Relaxed surfaces of CsCo20As6 (P-3m1)

Miller indices refer to the conventional cell with roughly a = 10.3 Å, c = 4.1 Å. A slab's termination, or an adsorbate's site, needn't be the most stable one. Unless it was free, the lattice is the bulk crystal's, which may come from another functional.

A (10-10) slab (24 As, 80 Co and 4 Cs atoms, net moment 142.1 μB), relaxed in r2SCAN with the first 54 atoms held:
108
Lattice="8.0616 0 0 0 10.2844 0 0 0 34.1931" pbc="T T F"
Co 1.003 3.844 13.322
Co 5.034 3.844 13.322
Co 1.003 6.441 13.322
Co 5.034 6.441 13.322
Co 1.01 1.27 13.394
Co 5.041 1.27 13.394
Co 1.01 9.014 13.394
Co 5.041 9.014 13.394
As 3.001 5.142 13.911
As 7.032 5.142 13.911
Co 3.021 0 14.128
Co 7.052 0 14.128
Co 3.028 2.522 14.085
Co 7.059 2.522 14.085
Co 3.028 7.762 14.085
Co 7.059 7.762 14.085
As 1.03 2.384 15.504
As 5.061 2.384 15.504
As 1.03 7.901 15.504
As 5.061 7.901 15.504
Co 1.01 0 15.595
Co 5.041 0 15.595
Co 3.028 1.224 16.334
Co 7.059 1.224 16.334
Co 3.028 9.061 16.334
Co 7.059 9.061 16.334
Cs 0 5.142 17.097
Cs 4.031 5.142 17.097
Co 1.003 1.224 17.86
Co 5.034 1.224 17.86
Co 1.003 9.061 17.86
Co 5.034 9.061 17.86
Co 3.021 0 18.599
Co 7.052 0 18.599
As 3.001 2.384 18.689
As 7.032 2.384 18.689
As 3.001 7.901 18.689
As 7.032 7.901 18.689
Co 1.01 0 20.065
Co 5.04 0 20.065
Co 1.003 2.522 20.108
Co 5.034 2.522 20.108
Co 1.003 7.762 20.108
Co 5.034 7.762 20.108
As 1.03 5.142 20.282
As 5.061 5.142 20.282
Co 3.021 1.27 20.799
Co 7.052 1.27 20.799
Co 3.021 9.014 20.799
Co 7.052 9.014 20.799
Co 3.028 3.844 20.872
Co 7.059 3.844 20.872
Co 3.028 6.441 20.872
Co 7.059 6.441 20.872
Cs 1.009 0 7.877
Co 1.008 3.977 9.206
Co 5.039 3.978 9.194
Co 1.008 6.307 9.206
Co 5.039 6.306 9.194
As 3.025 2.718 9.626
As 7.052 2.718 9.626
As 3.025 7.566 9.626
As 7.052 7.566 9.626
Co 3.025 5.142 9.789
Co 7.053 5.142 9.789
Co 1.008 2.584 11.238
Co 5.039 2.581 11.229
Co 1.008 7.7 11.238
Co 5.039 7.704 11.229
As 1.008 0 11.347
As 5.039 0 11.3
Co 1.007 5.142 11.284
Co 5.038 5.142 11.277
Co 3.029 1.315 11.947
Co 7.048 1.315 11.946
Co 3.021 3.833 11.886
Co 7.051 3.833 11.886
Co 3.021 6.451 11.886
Co 7.051 6.451 11.886
Co 3.029 8.969 11.947
Co 7.048 8.969 11.946
Co 1.002 1.315 22.247
Co 5.044 1.315 22.247
Co 1.002 8.969 22.247
Co 5.044 8.969 22.247
Co 1.01 3.833 22.308
Co 5.041 3.833 22.308
Co 1.01 6.451 22.308
Co 5.041 6.451 22.308
As 3.022 0 22.846
As 7.053 0 22.893
Co 3.024 5.142 22.909
Co 7.054 5.142 22.916
Co 3.023 2.584 22.955
Co 7.054 2.581 22.964
Co 3.023 7.7 22.955
Co 7.054 7.704 22.964
Co 1.006 5.142 24.404
Co 5.04 5.142 24.404
As 1.006 2.718 24.567
As 5.04 2.718 24.567
As 1.006 7.566 24.567
As 5.04 7.566 24.567
Co 3.023 3.977 24.988
Co 7.054 3.978 24.999
Co 3.023 6.307 24.988
Co 7.054 6.306 24.999
Cs 3.022 0 26.316

A (01-11) slab (18 As, 60 Co and 3 Cs atoms, net moment 108.4 μB), relaxed in r2SCAN:
81
Lattice="10.2844 0 0 -5.1422 9.7762 0 0 0 27.9901" pbc="T T F"
As -2.367 8.575 8.234
As 2.367 8.575 8.234
Co 0 8.557 8.388
Cs 0 1.353 8.66
Co -1.275 6.672 9.221
Co 1.275 6.672 9.221
Co 3.781 6.716 9.236
Co 6.503 6.716 9.236
Co 3.942 0.388 9.791
Co 6.342 0.388 9.791
As 0 4.786 9.967
Co 2.658 4.827 10.09
Co 7.627 4.827 10.09
Co 5.142 4.763 10.156
As 5.142 8.102 10.673
Co -2.49 8.192 10.683
Co 2.49 8.192 10.683
Co 0 8.212 10.787
Co 3.985 2.695 10.858
Co 6.3 2.695 10.858
Co 3.887 6.235 11.593
Co 6.397 6.235 11.593
Co -1.276 6.252 11.592
Co 1.276 6.252 11.592
As 2.682 0.683 11.829
As 7.602 0.683 11.829
Co 5.142 0.645 11.89
As 2.768 4.272 12.421
As 7.516 4.272 12.421
Co 5.142 4.195 12.51
Co -3.825 8.404 12.738
Co 3.825 8.404 12.738
Co -1.302 8.477 12.811
Co 1.302 8.477 12.811
Co 3.894 2.179 13.363
Co 6.39 2.179 13.363
Co 5.142 6.435 13.687
Co -2.602 6.455 13.678
Co 2.602 6.455 13.678
As 0 6.689 13.677
Cs 0 3.324 13.995
Co 2.602 0.192 14.312
Co 5.142 0.212 14.303
Co 7.682 0.192 14.312
As 5.142 9.735 14.313
Co 3.894 4.469 14.628
Co 6.39 4.469 14.628
Co -3.841 7.946 15.179
Co 3.841 7.946 15.179
Co -1.317 8.02 15.252
Co 1.317 8.02 15.252
Co 5.142 2.453 15.48
As 2.768 2.375 15.569
As 7.516 2.375 15.569
Co 5.142 6.003 16.1
As -2.682 5.965 16.161
As 2.682 5.965 16.161
Co 1.276 0.396 16.399
Co 3.887 0.413 16.397
Co 6.397 0.413 16.397
Co 9.009 0.396 16.399
Co 3.985 3.953 17.132
Co 6.3 3.953 17.132
Co 5.142 8.211 17.203
Co -2.652 8.232 17.307
Co 2.652 8.232 17.307
As 0 8.322 17.317
Co 5.142 1.885 17.834
Co 2.658 1.82 17.901
Co 7.627 1.82 17.901
As 0 1.862 18.023
Co 3.942 6.26 18.199
Co 6.342 6.26 18.199
Co -1.361 9.708 18.754
Co 1.361 9.708 18.754
Co -3.867 9.752 18.769
Co 3.867 9.752 18.769
Cs 0 5.294 19.331
Co 5.142 7.867 19.602
As -2.775 7.849 19.756
As 2.775 7.849 19.756

A (0001) slab (18 As, 60 Co and 3 Cs atoms, net moment 108.3 μB), relaxed in r2SCAN with the first 27 atoms held:
81
Lattice="10.2844 0 0 -5.1422 8.9066 0 0 0 27.4696" pbc="T T F"
Cs 0 0 12.221
Co 5.142 1.502 13.231
Co 3.872 3.702 13.231
Co 6.413 3.702 13.231
Co -1.298 3.775 13.224
Co 1.298 3.775 13.224
Co -2.522 5.895 13.224
Co 0 5.938 13.23
Co 2.522 5.895 13.224
Co -1.224 8.144 13.224
Co 1.224 8.144 13.224
As 2.758 1.593 13.251
As 7.526 1.593 13.251
As 5.142 5.721 13.251
Co 3.918 0.763 15.249
Co 6.366 0.763 15.249
Co 2.62 3.012 15.249
Co 5.142 2.969 15.242
Co 7.664 3.012 15.249
As 0 3.185 15.222
Co 3.844 5.132 15.249
Co 6.441 5.132 15.249
Co -1.27 5.204 15.242
Co 1.27 5.204 15.242
As -2.384 7.314 15.222
As 2.384 7.314 15.222
Co 0 7.405 15.242
Cs 0 0 7.376
As 2.757 1.592 9.087
As 7.528 1.592 9.087
As 5.142 5.723 9.087
Co 5.142 1.518 9.229
Co 3.886 3.694 9.229
Co 6.399 3.694 9.229
Co -1.372 3.79 9.289
Co 1.372 3.79 9.289
Co -2.546 5.823 9.289
Co 2.546 5.823 9.289
Co 0 5.938 9.329
Co -1.174 8.2 9.289
Co 1.174 8.2 9.289
Co 3.912 0.795 11.206
Co 6.372 0.795 11.206
Co 2.644 2.991 11.206
Co 7.64 2.991 11.206
As 0 3.181 11.169
Co 3.874 5.121 11.206
Co 6.41 5.121 11.206
Co -1.273 5.202 11.238
Co 1.273 5.202 11.238
As -2.387 7.316 11.169
As 2.387 7.316 11.169
Co 0 7.408 11.238
Co 5.142 2.969 11.282
Co 5.142 1.498 17.228
Co 3.868 3.704 17.228
Co 6.416 3.704 17.228
Co 0 5.938 17.196
As 2.735 1.579 17.261
As 7.549 1.579 17.261
Co -1.263 3.781 17.265
Co 1.263 3.781 17.265
As 5.142 5.748 17.261
Co -2.5 5.922 17.265
Co 2.5 5.922 17.265
Co -1.236 8.111 17.265
Co 1.236 8.111 17.265
Cs 0 0 18.617
Co 5.142 2.969 19.127
Co 3.964 0.703 19.162
Co 6.32 0.703 19.162
Co 2.591 3.082 19.162
Co 7.694 3.082 19.162
Co 3.769 5.122 19.162
Co 6.516 5.122 19.162
Co -1.256 5.213 19.23
Co 1.256 5.213 19.23
Co 0 7.388 19.23
As 0 3.237 19.437
As -2.339 7.288 19.437
As 2.339 7.288 19.437

A (20-21) slab (24 As, 80 Co and 4 Cs atoms, net moment 146.7 μB), relaxed in r2SCAN with the first 39 atoms held:
108
Lattice="10.2844 0 0 5.1422 12.0131 0 0 0 28.8291" pbc="T T F"
Co 8.986 11.586 12.625
Co 11.583 11.586 12.625
Co 3.918 5.517 12.682
Co 6.366 5.517 12.682
Co 6.413 11.537 12.679
Co 14.156 11.537 12.679
Co 1.298 1.938 13.216
Co 8.986 1.938 13.216
Co 3.872 1.987 13.162
Co 6.413 1.987 13.162
Co 3.918 8.008 13.159
Co 6.366 8.008 13.159
As 7.526 9.987 14.109
As 13.043 9.987 14.109
Co 2.62 3.85 14.191
Co 7.664 3.85 14.191
Co 5.142 3.886 14.167
Co 5.142 9.906 14.155
As 10.284 3.74 14.327
Cs 10.284 8.115 14.415
As 5.142 0.477 14.502
Co 2.522 0.367 14.638
Co 7.762 0.367 14.638
Co 10.284 0.33 14.662
As 2.758 6.243 14.72
As 7.526 6.243 14.72
Co 5.142 6.323 14.674
Co 3.844 2.278 15.613
Co 6.441 2.278 15.613
Co 1.27 2.229 15.667
Co 9.014 2.229 15.667
Co 3.918 8.222 15.67
Co 6.366 8.222 15.67
Co 6.366 10.712 16.147
Co 14.203 10.712 16.147
Co 8.986 4.643 16.204
Co 11.583 4.643 16.204
Co 3.872 4.692 16.15
Co 6.413 4.692 16.15
Cs 10.284 1.115 6.492
As 5.142 10.152 8.231
Co 7.712 10.316 8.446
Co 12.856 10.316 8.446
Co 10.284 10.287 8.487
As 2.772 0.874 8.666
As 7.512 0.874 8.666
Co 5.142 0.793 8.752
Co 3.954 2.675 9.795
Co 6.33 2.675 9.795
Cs 10.284 4.94 9.825
Co 3.917 8.797 9.763
Co 6.368 8.797 9.763
Co 8.967 8.86 9.789
Co 11.602 8.86 9.789
Co 6.389 11.259 10.211
Co 8.969 11.295 10.178
Co 11.6 11.295 10.178
Co 14.18 11.259 10.211
Co 3.999 5.165 10.291
Co 6.285 5.165 10.291
As 7.6 7.186 11.019
As 12.969 7.186 11.019
Co 5.142 7.155 11.146
Co 2.583 1.121 11.196
Co 7.701 1.121 11.196
Co 5.142 1.128 11.273
As 10.284 1.113 11.285
As 10.284 9.808 11.558
As 2.689 3.542 11.725
As 7.595 3.542 11.725
Co 5.142 3.559 11.721
Co 5.142 9.647 11.708
Co 7.622 9.664 11.682
Co 12.947 9.664 11.682
As 2.467 0.67 17.107
As 7.817 0.67 17.107
Co 10.284 0.656 17.105
Co 5.142 6.581 17.119
Co 7.626 6.572 17.148
Co 12.943 6.572 17.148
As 10.284 6.431 17.271
As 5.142 3.105 17.538
Co 2.56 3.091 17.626
Co 7.724 3.091 17.626
Co 10.284 3.09 17.552
Co 5.142 9.068 17.69
As 7.605 9.051 17.837
As 12.964 9.051 17.837
Co 6.285 11.066 18.533
Co 14.284 11.066 18.533
Co 8.974 4.931 18.649
Co 11.595 4.931 18.649
Co 3.891 4.964 18.605
Co 6.393 4.964 18.605
Co 1.188 1.545 19.025
Co 9.096 1.545 19.025
Co 3.922 7.412 19.066
Co 6.362 7.412 19.066
Co 8.96 7.361 19.053
Co 11.609 7.361 19.053
Cs 10.284 11.635 19.446
As 2.393 3.342 20.136
As 7.891 3.342 20.136
Co 10.284 3.426 20.072
Co 10.284 5.929 20.348
Co 2.583 5.887 20.39
Co 7.702 5.887 20.39
As 5.142 5.999 20.568

A (12-31) slab (24 As, 80 Co and 4 Cs atoms, net moment 146.7 μB), relaxed in r2SCAN with the first 47 atoms held:
108
Lattice="11.0461 0 0 1.8459 12.9364 0 0 0 28.5831" pbc="T T F"
Co 5.299 7.501 12.092
Co 4.419 1.009 12.153
Co 11.317 10.671 12.178
Co 2.543 2.556 12.603
As 7.729 8.332 12.642
Co 3.397 9.008 12.57
Co 9.348 12.214 12.591
As 6.631 1.591 12.83
Co 1.811 4.961 12.782
Co 2.689 11.358 12.831
Co 4.822 3.204 13.218
As 11.048 6.574 13.169
Co 5.791 9.744 13.169
Co 4.09 5.609 13.397
Co 10.178 8.888 13.408
Co 5.082 12.094 13.429
As 11.797 12.77 13.358
Co 2.214 7.156 13.847
Co 8.208 10.431 13.821
Co 1.334 0.664 13.908
Co 1.478 9.53 14.077
Co 7.448 12.766 14.068
As 0.722 3.051 14.216
Cs 8.104 5.443 14.292
As 4.441 7.836 14.367
Co 3.685 1.357 14.506
Co 10.607 11.057 14.516
Co 2.948 3.73 14.736
Co 3.828 10.223 14.675
Co 8 0.456 14.762
Co 6.031 1.999 15.175
Co 1.072 5.278 15.187
As 6.258 11.054 15.226
Co 1.926 11.729 15.154
Co 10.418 1.143 15.415
As 5.16 4.312 15.414
Co 11.387 7.683 15.365
Co 3.351 5.926 15.802
As 9.578 9.296 15.753
Co 4.32 12.465 15.752
As 8.48 2.555 15.941
Co 1.765 1.879 16.013
Co 2.619 8.331 15.98
Co 8.707 11.609 15.992
Co 4.892 0.216 16.405
Co 11.79 9.878 16.431
Co 10.91 3.386 16.491
Cs 2.411 12.247 8.038
As 3.716 7.39 8.16
Co 6.07 8.1 8.928
As 5.56 10.6 8.941
Co 2.647 5.682 9.433
Co 8.48 8.719 9.609
Co 7.776 11.123 9.635
Co 1.875 7.968 9.672
Co 4.856 6.343 10
Co 10.856 9.295 10.139
As 10.011 11.803 10.14
Co 5.913 12.681 10.135
Co 3.283 2.143 10.338
Co 4.164 8.707 10.25
As 1.516 3.89 10.453
Co 6.283 0.341 10.72
Co 7.258 7.032 10.66
As 2.197 10.118 10.738
Co 11.735 6.229 10.84
Co 6.545 9.396 10.831
Co 5.433 2.737 10.881
Cs 9.354 2.899 11.07
Co 3.728 4.41 11.216
Co 9.723 7.613 11.291
Co 4.641 10.869 11.314
Co 8.982 10.055 11.496
As 2.1 0.296 11.558
As 6.02 5.066 11.601
Co 2.995 6.828 11.556
Co 12.139 8.342 11.966
Co 6.992 11.557 12.022
Co 4.061 2.533 16.621
Co 11.071 12.272 16.561
Co 2.17 4.06 17.025
As 10.181 5.826 16.98
As 3.061 10.593 17.021
Co 7.245 0.837 17.082
Co 0.536 0.018 17.265
Co 6.485 3.248 17.291
Co 1.431 6.477 17.359
Co 9.672 1.499 17.747
Co 4.485 4.65 17.735
Co 10.768 8.147 17.699
As 2.962 0.73 17.892
Co 8.953 3.856 17.924
Co 9.942 10.557 17.861
As 3.663 6.979 18.082
Cs 6.684 8.653 18.095
Co 1.883 8.732 18.24
Co 1.007 2.177 18.332
Co 5.348 1.568 18.437
Co 12.158 11.156 18.446
As 8.085 12.067 18.443
Co 11.356 4.548 18.573
Co 3.283 2.916 18.904
Co 7.734 2.162 18.977
Co 10.317 12.718 18.951
Co 2.523 5.21 19.137
As 10.701 0.302 19.619
Co 10.148 2.787 19.654
As 1.445 3.511 20.409

A (11-21) slab (24 As, 80 Co and 4 Cs atoms, net moment 145.2 μB), relaxed in r2SCAN with the first 47 atoms held:
108
Lattice="11.0461 0 0 -3.3168 10.5364 0 0 0 30.4961" pbc="T T F"
As 2.566 6.19 12.789
Co 6.224 3.392 12.896
As -0.722 4.401 12.94
Co 6.915 6.887 12.924
Co 3.31 9.531 12.924
As 9.573 0.684 13.02
Co -1.003 8.598 12.956
Co 7.361 1.236 13.723
Co 8.098 4.78 13.708
Co 0.136 6.568 13.711
Co 4.516 7.447 13.673
Co 0.959 9.983 13.719
Co 7.625 9.105 13.757
As 5.886 5.331 14.41
As 5.134 1.614 14.491
Co 9.235 2.623 14.535
Co 8.832 7.02 14.507
Co 2.099 7.953 14.474
Co 5.227 9.664 14.507
As -1.47 10.361 14.642
Co 10.444 0.469 15.336
Co 6.956 3.1 15.29
Cs 2.942 4.01 15.301
Co -1.072 4.92 15.313
Co 6.486 7.552 15.267
Co -0.295 8.397 15.313
Co 2.861 10.16 15.29
As 4.037 8.195 15.961
Co 3.785 0.067 16.129
Co 8.098 1 16.096
Co 7.695 5.397 16.068
As 0.749 6.406 16.112
Co -2.66 8.892 16.096
As -0.002 2.689 16.193
Co 5.987 9.452 16.846
Co 1.367 0.573 16.93
Co 5.747 1.452 16.892
Co 8.832 3.241 16.895
Co -1.477 6.785 16.88
Co 1.607 8.573 16.884
As 7.357 7.336 17.583
Co 3.57 9.958 17.647
Co 10.014 1.133 17.679
As 6.605 3.619 17.663
Co -0.341 4.628 17.707
Co -0.743 9.025 17.679
As 3.318 1.83 17.814
Cs 7.864 9.599 7.69
As 6.531 6.302 8.268
Co 2.876 8.985 8.439
Co 6.976 0.763 9.111
Co 7.638 4.379 9.115
Co 4.211 6.933 9.125
Co 0.755 9.406 9.139
As 8.83 2.392 9.606
Co 4.802 1.137 9.805
Co 5.383 4.876 9.801
As 4.9 9.196 9.775
Co 8.469 6.561 9.859
Co 1.848 7.419 9.92
Co 6.569 2.734 10.502
Co -0.517 7.788 10.513
Co 9.594 4.591 10.6
Co 3.092 5.457 10.579
Co 6.148 7.065 10.608
Co 2.619 9.683 10.631
Cs 1.064 1.896 10.958
As 4.288 3.259 11.148
Co 0.556 5.873 11.298
As 0.249 10.113 11.334
Co 7.766 0.637 11.369
Co 7.309 5.022 11.435
Co 3.783 7.659 11.361
As 8.141 8.426 11.371
Co 8.461 2.888 12.11
Co 5.004 5.505 12.124
Co 1.343 8.134 12.147
Co 5.68 8.988 12.134
Co 5.457 1.099 12.17
Co -1.818 6.403 12.164
Co 7.728 1.621 18.423
Co 0.894 2.502 18.448
Co 8.445 5.108 18.465
Co 0.445 6.903 18.528
Co 7.95 9.548 18.454
Co 1.222 10.419 18.462
Co 9.629 2.991 19.174
As 5.521 10.108 19.235
Co 2.118 0.359 19.279
Co 5.287 2.19 19.255
As 1.594 4.722 19.347
Co -1.868 7.357 19.288
As 2.22 8.464 19.326
Co -0.031 8.882 19.942
Co 6.438 0.307 19.958
Co -0.229 0.899 19.989
Co 2.83 2.618 20.01
Co 7.323 3.395 20.008
Co -0.667 5.279 20.001
Cs 4.791 6.34 20.322
Co 4.047 0.702 20.622
Co 8.546 1.458 20.744
Co 0.49 3.148 20.743
As -2.224 9.292 20.771
As 8.169 5.593 20.864
Co 1.666 1.177 21.435
Co 9.313 3.644 21.464
As 10.413 1.723 22.324

A (10-11) slab (18 As, 60 Co and 3 Cs atoms, net moment 110.7 μB), relaxed in r2SCAN:
81
Lattice="10.2844 0 0 5.1422 9.7762 0 0 0 26.7813" pbc="T T F"
Cs 10.284 1.555 7.999
As 5.142 7.194 8.145
Co 7.71 7.222 8.365
Co 10.284 7.249 8.418
Co 12.859 7.222 8.365
Co 3.998 1.793 8.729
Co 6.286 1.793 8.729
Co 3.916 5.401 9.166
Co 6.369 5.401 9.166
Co 8.978 5.454 9.209
Co 11.591 5.454 9.209
As 7.913 9.52 9.323
As 12.656 9.52 9.323
Co 10.284 9.563 9.399
As 2.657 3.495 9.873
As 7.627 3.495 9.873
Co 5.142 3.429 10
Co 6.386 7.598 10.349
Co 14.183 7.598 10.349
Co 8.985 7.631 10.353
Co 11.584 7.631 10.353
Co 3.933 1.288 11.028
Co 6.351 1.288 11.028
As 10.284 5.802 11.198
Co 5.142 5.615 11.265
Co 7.618 5.633 11.254
Co 12.95 5.633 11.254
Co 7.756 9.08 11.843
Co 12.813 9.08 11.843
As 5.142 9.087 11.939
Co 10.284 9.102 11.907
Co 3.894 3.548 12.106
Co 6.391 3.548 12.106
Co 8.966 7.131 12.775
Co 11.603 7.131 12.775
Co 3.884 7.155 12.763
Co 6.4 7.155 12.763
As 2.762 1.441 13.141
As 7.522 1.441 13.141
Co 5.142 1.554 13.138
Cs 10.284 3.324 13.391
Co 5.142 5.093 13.644
As 2.762 5.207 13.641
As 7.522 5.207 13.641
Co 6.461 9.292 14.006
Co 9.026 9.269 14.019
Co 11.543 9.269 14.019
Co 14.108 9.292 14.006
Co 3.894 3.099 14.675
Co 6.391 3.099 14.675
As 10.284 7.337 14.842
Co 5.142 7.322 14.875
Co 7.671 7.344 14.938
Co 12.898 7.344 14.938
Co 2.666 1.014 15.527
Co 5.142 1.033 15.517
Co 7.618 1.014 15.527
As 10.284 0.845 15.583
Co 3.933 5.359 15.753
Co 6.351 5.359 15.753
Co 6.442 8.793 16.429
Co 9.04 8.826 16.433
Co 11.528 8.826 16.433
Co 14.127 8.793 16.429
Co 5.142 3.218 16.781
As 2.657 3.153 16.909
As 7.627 3.153 16.909
Co 5.142 6.861 17.382
As 7.514 6.904 17.458
As 13.055 6.904 17.458
Co 1.306 1.194 17.572
Co 3.916 1.246 17.615
Co 6.369 1.246 17.615
Co 8.978 1.194 17.572
Co 3.998 4.854 18.053
Co 6.286 4.854 18.053
Co 5.142 9.175 18.364
Co 7.717 9.202 18.416
Co 12.852 9.202 18.416
As 10.284 9.23 18.636
Cs 10.284 5.093 18.782
